Relaxed structures: amorphous Zn75Si25 oxide

A learned potential made each cell by melting and quenching, and DFT then relaxed it at 0 K.

A cell of the glass, with its volume free (O55Si11Zn33), relaxed in r2SCAN+rVV10:
99
Lattice="10.6898 0 0 0 10.6898 0 0 0 10.6898" pbc="T T T"
Zn 0.941 8.475 0.037
O 2.752 1.378 0.549
Zn 6.039 5.926 0.531
Zn 2.854 5.994 0.832
O 10.23 7.217 0.838
Zn 7.761 8.948 0.796
Si 1.205 0.875 0.942
Zn 4.604 8.665 0.89
O 6.288 7.832 1.038
O 1.296 9.966 1.237
O 7.777 3.056 1.383
Zn 0.5 3.83 1.516
Zn 4.384 1.929 1.728
O 2.219 4.536 1.829
O 3.266 7.622 1.891
Zn 8.067 4.942 2.109
O 9.164 9.183 2.087
O 4.308 10.322 2.148
O 0.868 1.818 2.211
Si 9.659 7.638 2.302
O 6.03 5.482 2.464
Zn 2.529 9.382 2.546
O 6.204 1.225 2.563
Si 7.544 2.196 2.702
O 8.385 6.75 2.792
O 9.965 4.249 2.983
O 8.74 1.221 3.138
Zn 6.388 7.34 3.115
O 6.623 9.388 3.246
Si 5.523 10.544 3.215
O 4.121 2.895 3.387
O 0.12 7.522 3.446
Zn 10.307 2.254 3.588
Zn 2.523 4.048 3.636
Zn 3.245 7.014 3.741
Zn 8.474 10.066 3.69
Zn 5.501 4.268 3.788
O 7.25 3.301 3.85
Zn 0.023 5.679 4.089
O 2.526 8.922 4.362
O 2.034 5.73 4.562
O 4.874 0.185 4.701
O 4.985 7.38 4.689
Zn 0.728 8.705 4.918
O 10.013 9.999 5.022
Zn 3.773 1.9 5.064
Zn 8.435 3.871 5.215
O 2.064 2.842 5.272
O 10.136 2.8 5.431
Zn 4.172 9.07 5.373
O 5.674 4.626 5.717
O 9.348 5.598 5.655
O 7.557 10.262 5.677
Si 0.82 3.03 6.298
Si 9.024 10.07 6.311
Zn 6.204 0.703 6.357
Zn 2.116 6.183 6.447
Zn 5.332 6.501 6.432
O 7.337 2.614 6.457
O 4.855 2.182 6.623
O 0.904 7.787 6.677
Si 5.931 3.408 6.779
O 0.728 4.646 6.896
O 9.076 8.604 7.102
Si 9.892 5.287 7.152
O 3.773 9.049 7.197
O 9.381 0.431 7.445
O 3.661 6.018 7.501
O 0.688 2.176 7.621
Zn 8.928 2.29 7.627
O 6.583 7.039 7.828
Si 10.47 8.074 7.814
O 8.899 4.294 7.924
O 5.847 10.427 8.156
O 5.915 4.028 8.276
O 10.062 6.514 8.265
Zn 7.145 8.709 8.424
Si 4.285 9.914 8.428
O 3.397 0.555 8.743
Zn 7.256 5.478 8.701
Zn 4.116 4.571 8.839
Zn 3.482 7.215 9.035
O 0.058 9.031 9.068
O 2.953 3.107 9.324
Zn 9.597 0.118 9.397
O 8.308 1.86 9.441
Zn 0.937 2.82 9.357
Zn 6.698 0.898 9.663
O 4.186 8.927 9.723
Si 3.595 1.718 9.838
O 7.856 9.839 9.829
O 1.783 6.858 10.022
Zn 0.023 5.922 10.182
O 0.312 1.141 10.325
Zn 8.554 3.515 10.328
O 4.382 5.832 10.287
O 10.546 4.037 10.394
O 5.096 1.751 10.484
O 7.795 5.323 10.545

A cell of the glass, with its volume free (O55Si11Zn33), relaxed in r2SCAN+rVV10:
99
Lattice="10.6762 0 0 0 10.6762 0 0 0 10.6762" pbc="T T T"
Zn 5.001 5.524 0.019
Si 1.971 5.718 0.014
O 10.353 1.873 0.171
O 2.585 0.953 0.447
Si 6.674 1.062 0.525
Zn 9.723 7.263 0.526
O 3.218 8.73 0.615
O 7.747 10.509 0.624
O 8.603 4.412 0.674
Zn 3.963 2.357 0.942
O 5.18 0.724 1.036
O 5.446 7.15 0.969
O 0.01 9.243 1.04
Zn 10.467 3.937 1.156
O 7.156 2.304 1.428
Zn 0.947 1.324 1.493
O 2.691 5.902 1.477
Zn 3.622 10.307 1.694
Si 7.593 3.805 1.811
O 6.261 4.741 1.939
O 8.437 7.548 1.916
Zn 8.285 9.423 2.026
Zn 3.887 7.427 2.115
Zn 6.682 6.696 2.394
O 3.37 3.058 2.638
O 10.485 5.479 2.563
Si 0.452 9.406 2.637
O 0.688 2.825 2.731
O 1.536 10.618 2.815
Zn 1.62 6.122 3.096
O 4.209 9.128 3.134
O 8.357 3.662 3.238
O 9.691 9.93 3.239
Zn 4.81 4.343 3.293
Zn 9.482 6.853 3.42
O 0.96 8.036 3.372
Si 2.071 3.134 3.583
O 4.15 6.125 3.819
Zn 10.103 4.116 3.92
O 7.297 6.737 4.247
O 1.819 4.589 4.287
O 5.515 3.183 4.572
Zn 7.356 2.819 4.665
Si 4.245 9.343 4.74
O 7.802 0.939 4.876
O 2.074 2.225 4.947
Zn 1.721 0.409 5.027
Zn 9.386 10.53 5.025
O 5.275 10.576 5.052
O 9.604 7.473 5.229
O 7.608 9.2 5.334
Si 4.095 6.58 5.399
Si 7.971 7.575 5.447
O 2.797 9.595 5.388
O 4.87 8.027 5.469
Zn 1.133 8.205 5.578
Si 6.778 10.59 5.625
O 10.119 3.781 5.789
O 2.552 6.766 5.897
O 0.257 10.175 5.973
Zn 1.43 3.769 6.111
Zn 5.461 3.783 6.339
O 4.884 5.651 6.489
O 7.576 3.475 6.587
O 7.732 7.143 6.989
Si 9.106 3.666 7.08
O 6.72 0.263 7.202
O 0.624 7.727 7.539
O 4.775 2.702 7.751
O 1.741 4.399 7.809
Zn 2.051 6.338 7.792
Zn 5.992 6.59 7.812
Zn 9.642 6.798 7.757
Zn 0.098 9.623 7.828
O 9.575 2.354 7.976
Zn 5.083 0.814 8.063
O 9.354 4.9 8.118
Zn 8.172 1.072 8.254
O 2.047 1.875 8.698
Zn 3.213 3.522 8.694
O 5.847 8.286 8.741
O 9.066 10.054 8.762
Zn 7.666 8.695 8.909
O 3.821 10.514 9.024
Zn 0.434 2.91 9.19
Zn 5.966 3.324 9.192
O 6.339 5.197 9.198
O 1.189 10.163 9.375
Si 2.449 0.542 9.504
O 3.08 6.117 9.54
O 6.722 1.554 9.62
O 8.773 7.226 9.554
Zn 8.183 5.362 9.68
Zn 4.649 8.499 10.099
O 4.346 3.688 10.353
Zn 9.749 0.097 10.452
O 0.777 6.831 10.525
Zn 1.523 8.595 10.46
O 1.242 4.249 10.578

A cell of the glass, with its volume free (O55Si11Zn33), relaxed in r2SCAN+rVV10:
99
Lattice="10.7104 0 0 0 10.7104 0 0 0 10.7104" pbc="T T T"
O 4.888 9 0.152
O 2.008 10.395 0.486
O 7.42 0.896 0.69
Zn 5.423 5.512 0.712
O 10.011 6.421 0.749
Zn 9.592 2.669 0.833
O 7.761 8.592 0.909
Zn 6.613 2.604 1.078
O 1.947 7.839 1.112
O 0.679 2.033 1.316
Zn 8.458 5.377 1.429
O 5.274 3.776 1.514
Zn 3.856 8.235 1.538
Zn 8.029 10.211 1.836
O 8.259 3.439 1.934
Zn 2.317 0.845 1.969
Zn 0.772 6.586 1.953
O 5.102 6.821 2.119
O 4.173 0.974 2.379
Zn 6.755 7.83 2.393
Zn 4.504 2.807 2.881
O 1.085 4.888 2.973
O 7.873 6.344 3.08
Zn 0.585 3.04 3.174
O 6.609 9.636 3.379
O 9.016 10.454 3.483
O 3.561 8.6 3.606
Zn 4.734 10.295 3.567
O 1.587 1.495 3.74
Zn 8.025 3.016 3.858
Zn 4.433 6.517 3.875
O 1.382 7.2 3.876
Zn 0.009 0.373 4.084
O 7.131 1.313 4.392
Si 1.566 5.62 4.374
Si 7.646 10.443 4.447
O 9.851 2.87 4.55
Si 7.468 6.066 4.646
Si 2.225 8.461 4.571
O 4.369 2.873 4.714
O 3.146 5.378 4.678
O 1.243 9.705 4.669
O 7.243 4.459 4.888
O 5.992 6.782 4.959
Zn 2.916 1.482 5.113
O 4.402 0.173 5.419
Zn 5.689 1.661 5.625
O 0.629 5.347 5.619
O 8.405 6.711 5.771
O 7.621 9.803 5.892
O 10.213 0.77 5.991
Si 9.839 2.342 6.127
Zn 3.96 4.071 6.147
O 2.687 8.071 6.093
Zn 0.593 10.051 6.619
Zn 9.91 6.403 6.822
Zn 5.884 7.246 6.808
Zn 3.956 9.615 6.794
O 2.7 2.471 6.856
O 8.404 2.554 6.881
Zn 7.276 4.156 6.851
O 5.621 2.953 7.112
O 0.119 3.091 7.173
Zn 1.405 4.488 7.229
O 10.33 8.535 7.244
Zn 8.506 9.161 7.442
O 2.293 10.607 7.386
Zn 1.466 7.729 7.64
O 3.264 5.109 7.651
O 5.16 8.601 7.848
O 6.32 5.679 7.885
Si 2.662 1.339 8.033
O 0.604 6.091 8.149
O 8.715 5.08 8.272
O 4.239 1.185 8.568
Si 5.266 2.445 8.615
Zn 9.505 3.283 8.61
Si 7.521 5.947 8.972
O 7.92 7.563 8.99
O 7.639 10.233 9.005
O 1.639 1.678 9.239
Si 3.602 4.953 9.243
O 2.206 8.434 9.287
O 6.683 2.089 9.365
O 4.55 3.623 9.45
Zn 4.104 8.056 9.368
Si 7.775 0.912 9.779
O 9.314 1.472 9.756
Zn 0.291 5.634 9.932
O 4.386 6.195 9.906
Zn 6.551 8.899 9.986
O 2.247 4.758 10.129
Zn 0.361 0.543 10.223
O 10.332 3.872 10.259
O 10.643 9.253 10.412
Zn 1.458 3.107 10.539
O 7.233 5.495 10.532
Zn 9.217 7.974 10.514
Si 1.533 8.938 10.678

A cell of the glass, with its volume free (O55Si11Zn33), relaxed in r2SCAN+rVV10:
99
Lattice="10.6791 0 0 0 10.6791 0 0 0 10.6791" pbc="T T T"
O 5.929 3.669 0.129
O 0.039 8.201 0.444
O 8.289 5.719 0.451
Zn 2.896 9.34 0.556
O 1.795 0.238 0.799
Zn 6.365 10.422 0.805
O 8.806 2.733 0.902
O 4.766 9.447 0.866
O 0.788 3.011 1.445
Si 2.176 3.859 1.367
O 4.13 6.394 1.406
O 7.915 9.182 1.463
Zn 6.952 2.848 1.633
Zn 5.034 4.632 1.651
Zn 5.324 7.924 1.734
Si 9.964 2.743 2.029
O 1.759 5.333 1.965
Si 0.269 8.082 2.046
O 6.881 1.002 2.201
O 3.475 3.321 2.183
O 1.945 7.912 2.211
Zn 8.585 5.334 2.305
Si 2.789 6.518 2.345
Zn 8.75 10.656 2.398
Zn 1.041 0.283 2.599
O 9.988 6.916 2.581
O 10.009 1.322 2.796
O 6.596 4.425 2.771
O 10.51 9.449 2.795
Zn 8.344 7.908 3.028
O 9.55 3.83 3.16
O 6.252 7.563 3.317
O 3.403 6.371 3.822
Zn 6.067 0.826 3.923
Zn 3.249 2.476 3.939
O 2.063 0.911 4.037
O 8.193 6.167 4.21
Zn 6.328 5.571 4.363
O 5.177 9.734 4.449
Zn 8.762 2.725 4.602
Si 6.16 8.477 4.707
O 7.724 9.172 4.705
O 7.825 1.063 4.926
O 4.703 1.668 4.891
O 2.507 4.055 4.864
Zn 3.39 10.397 4.888
Si 3.362 5.402 5.117
O 2.141 8.946 5.226
Zn 0.692 3.826 5.331
O 4.88 4.966 5.478
O 10.637 5.62 5.454
Si 9.019 5.731 5.55
Zn 0.829 0.629 5.663
O 10.358 2.227 5.673
Si 8.261 10.399 5.723
O 8.406 4.236 5.899
O 5.99 7.491 5.929
O 9.829 10.135 6.039
O 2.677 6.342 6.258
Si 2.377 7.974 6.465
O 2.516 0.969 6.733
O 8.789 6.879 6.684
Zn 4.615 1.714 6.765
Zn 9.821 8.486 7.085
O 7.426 10.274 7.116
Zn 9.501 3.172 7.188
Zn 5.113 4.907 7.419
Zn 0.674 5.821 7.375
O 0.986 7.79 7.362
O 3.551 8.564 7.404
O 0.803 3.889 7.459
Zn 7.058 7.145 7.596
Zn 2.19 2.593 7.837
O 4.098 3.16 7.89
Zn 3.141 10.339 8.029
O 5.055 0.289 8.108
O 6.78 5.357 8.188
Si 6.43 10.15 8.419
O 6.182 8.57 8.752
O 4.093 5.755 8.893
Zn 4.429 7.655 8.931
O 8.921 3.248 8.973
O 9.383 8.261 8.958
O 1.472 10.208 9.024
Zn 0.916 8.344 9.323
O 0.453 5.713 9.432
O 1.116 2.067 9.481
Zn 0.153 3.779 9.475
O 7.226 0.167 9.713
Zn 4.41 3.849 9.673
Zn 7.457 4.605 9.78
Zn 2.39 5.95 9.816
Zn 8.608 1.618 9.898
O 2.726 7.868 10.037
Si 0.913 0.597 10.119
Zn 9.583 6.677 10.182
O 10.003 0.361 10.44
O 2.622 4.083 10.516
Zn 8.992 9.317 10.489

A cell of the glass, with its volume free (O55Si11Zn33), relaxed in r2SCAN+rVV10:
99
Lattice="10.6735 0 0 0 10.6735 0 0 0 10.6735" pbc="T T T"
Zn 9.074 1.666 0.509
O 10.486 9.703 0.537
O 8.2 3.399 0.608
Zn 0.462 5.791 0.645
Zn 6.121 8.491 0.698
Zn 3.608 3.68 0.859
O 4.781 1.885 1.045
Zn 6.318 3.151 1.143
O 7.498 0.7 1.203
Zn 9.525 8.104 1.253
O 0.132 1.498 1.396
O 5.784 6.707 1.41
O 2.237 10.386 1.444
Si 0.609 10.645 1.615
Zn 2.107 8.213 1.755
O 7.819 8.805 1.807
O 10.612 4.521 2.011
O 3.475 5.464 1.976
O 0.465 7.32 1.988
Zn 3.494 1.158 2.283
O 2.531 2.909 2.257
Si 7.167 10.231 2.322
O 5.577 10.013 2.373
Zn 8.784 3.893 2.495
Si 4.518 6.575 2.49
Zn 7.107 6.009 2.733
O 3.726 7.969 2.732
Zn 0.622 2.84 2.784
O 6.802 3.971 2.842
O 0.249 10.215 3.153
Zn 10.659 6.082 3.371
Zn 2.801 4.43 3.481
O 8.732 5.912 3.625
O 9.354 2.43 3.753
O 5.363 6.123 3.834
Zn 4.242 9.513 3.873
O 7.738 10.562 3.878
O 3.127 0.452 4.07
Zn 9.66 0.617 4.224
Zn 5.815 3.859 4.416
O 1.458 5.491 4.478
Zn 1.44 10.079 4.734
O 1.195 2.934 4.853
O 4.005 3.687 4.886
O 5.848 8.991 4.925
Zn 2.948 2.035 5.177
Si 6.93 10.122 5.287
Zn 8.913 3.169 5.44
Zn 5.73 7.174 5.443
O 2.605 8.81 5.427
Si 0.928 4.392 5.581
Zn 8.866 6.247 5.561
O 9.923 7.773 5.739
O 10.453 10.387 5.827
O 6.189 0.736 5.933
O 10.038 4.661 5.937
O 7.034 3.659 6.069
O 4.052 6.824 6.289
O 8.018 9.56 6.334
Zn 3.667 4.962 6.379
O 7.077 6.233 6.442
Si 9.617 9.138 6.49
Si 3.189 8.121 6.735
O 1.867 4.543 6.903
O 3.204 1.364 7.007
O 8.903 2.132 7.114
Si 6.697 4.834 7.215
Zn 4.786 0.322 7.29
Zn 7.048 1.902 7.311
O 4.303 9.157 7.416
O 0.755 1.919 7.647
O 5.132 4.519 7.556
O 2.168 7.631 7.926
O 9.787 8.957 8.138
Si 2.204 1.544 8.272
Si 9.976 2.229 8.319
O 7.42 4.81 8.644
O 5.754 1.487 8.668
Zn 1.38 4.257 8.736
Zn 5.354 8.356 8.751
Zn 4.728 3.165 8.938
O 10.206 3.688 9.024
O 1.972 0.174 9.119
Zn 8.721 7.682 9.119
O 2.758 2.799 9.187
O 4.228 6.791 9.331
Zn 0.104 10.15 9.326
O 9.588 1.086 9.393
Si 2.637 7.055 9.407
O 6.879 7.597 9.59
O 1.782 5.734 9.881
Zn 5.877 5.861 9.949
Zn 8.81 4.704 9.992
O 5.059 9.693 10.234
Zn 3.164 9.967 10.364
O 5.181 4.19 10.523
O 9.422 6.538 10.507
O 2.311 8.209 10.487
Zn 5.849 0.757 10.563

A cell of the glass, with its volume free (O55Si11Zn33), relaxed in r2SCAN+rVV10:
99
Lattice="10.5446 0 0 0 10.5446 0 0 0 10.5446" pbc="T T T"
Zn 7.215 9.544 0.19
O 3.341 3.999 0.379
O 3.099 0.048 0.535
Zn 2.611 5.777 0.51
Zn 10.48 6.835 0.46
Zn 5.354 7.393 0.512
Si 7.475 4.853 0.628
O 8.878 0.092 1.151
O 6.488 5.936 1.418
O 9.05 8.023 1.444
O 8.341 3.826 1.531
O 6.125 8.897 1.653
O 1.562 2.471 1.776
Zn 1.758 0.578 1.858
O 1.378 6.497 1.878
O 0.663 9.548 1.884
Zn 4.591 10.238 1.883
Zn 8.325 1.873 2.016
Zn 3.491 2.962 1.962
Si 9.606 9.453 2.045
Zn 7.394 7.496 2.445
O 4.518 1.567 2.719
Zn 0.306 3.26 2.893
O 3.441 8.981 2.883
O 6.938 0.948 3.043
O 3.763 4.493 3.112
Zn 5.54 5.343 3.147
O 6.389 3.583 3.268
O 10.24 5.028 3.261
Si 0.829 6.165 3.353
Si 5.86 2.067 3.545
O 9.418 2.273 3.547
Zn 8.331 4.381 3.645
Zn 1.593 9.071 3.639
O 9.146 9.63 3.598
O 1.542 0.542 3.982
O 7.643 6.317 3.964
O 4.988 7.047 3.985
O 0.381 7.572 4.058
Si 4.179 8.436 4.23
Zn 7.281 9.995 4.377
O 1.915 5.616 4.497
Si 3.072 4.459 4.553
Zn 9.833 0.778 4.691
O 5.282 9.532 4.749
O 2.362 3.007 4.797
Zn 9.127 7.485 4.875
O 5.733 1.991 5.167
Si 1.931 1.485 5.272
O 2.9 8.323 5.289
Zn 6.365 7.066 5.446
O 8.487 3.991 5.615
O 4.163 4.863 5.669
O 7.673 8.419 5.701
O 8.273 0.529 5.829
Zn 7.592 2.312 5.905
Zn 4.943 0.46 5.982
O 0.537 1.558 6.097
O 10.045 6.212 6.104
Zn 1.341 6.976 6.147
O 3.057 0.773 6.199
Si 9.239 4.952 6.685
Zn 2.521 9.512 6.824
O 5.052 7.049 6.961
Si 4.136 5.698 7.09
O 0.789 8.668 7.071
Zn 7.965 9.689 7.13
O 2.552 5.964 7.395
O 7.984 5.573 7.594
O 6.019 10.435 7.563
O 10.264 4.114 7.654
O 7.03 2.405 7.78
Zn 0.426 1.928 7.98
Zn 6.699 4.267 8.123
O 4.804 4.703 8.158
Zn 1.637 4.534 8.279
Zn 5.058 8.593 8.279
O 8.999 8.645 8.424
Si 0.062 8.985 8.5
O 3.406 9.574 8.523
Si 6.349 1.17 8.581
O 2.173 2.568 8.697
O 0.174 0.047 8.779
Zn 7.956 7.05 8.863
Zn 3.2 0.907 9.22
O 5 1.67 9.314
O 6.465 8.079 9.526
O 7.437 0.548 9.614
Zn 9.679 4.314 9.602
Zn 4.684 3.55 9.734
O 10.157 2.505 9.838
O 0.72 8.166 9.751
Zn 9.349 0.82 9.942
O 6.586 4.07 10.091
O 0.916 5.13 10.061
O 8.617 5.778 10.345
Zn 2.55 8.834 10.261
Zn 1.46 3.111 10.494
O 3.615 7.254 10.461
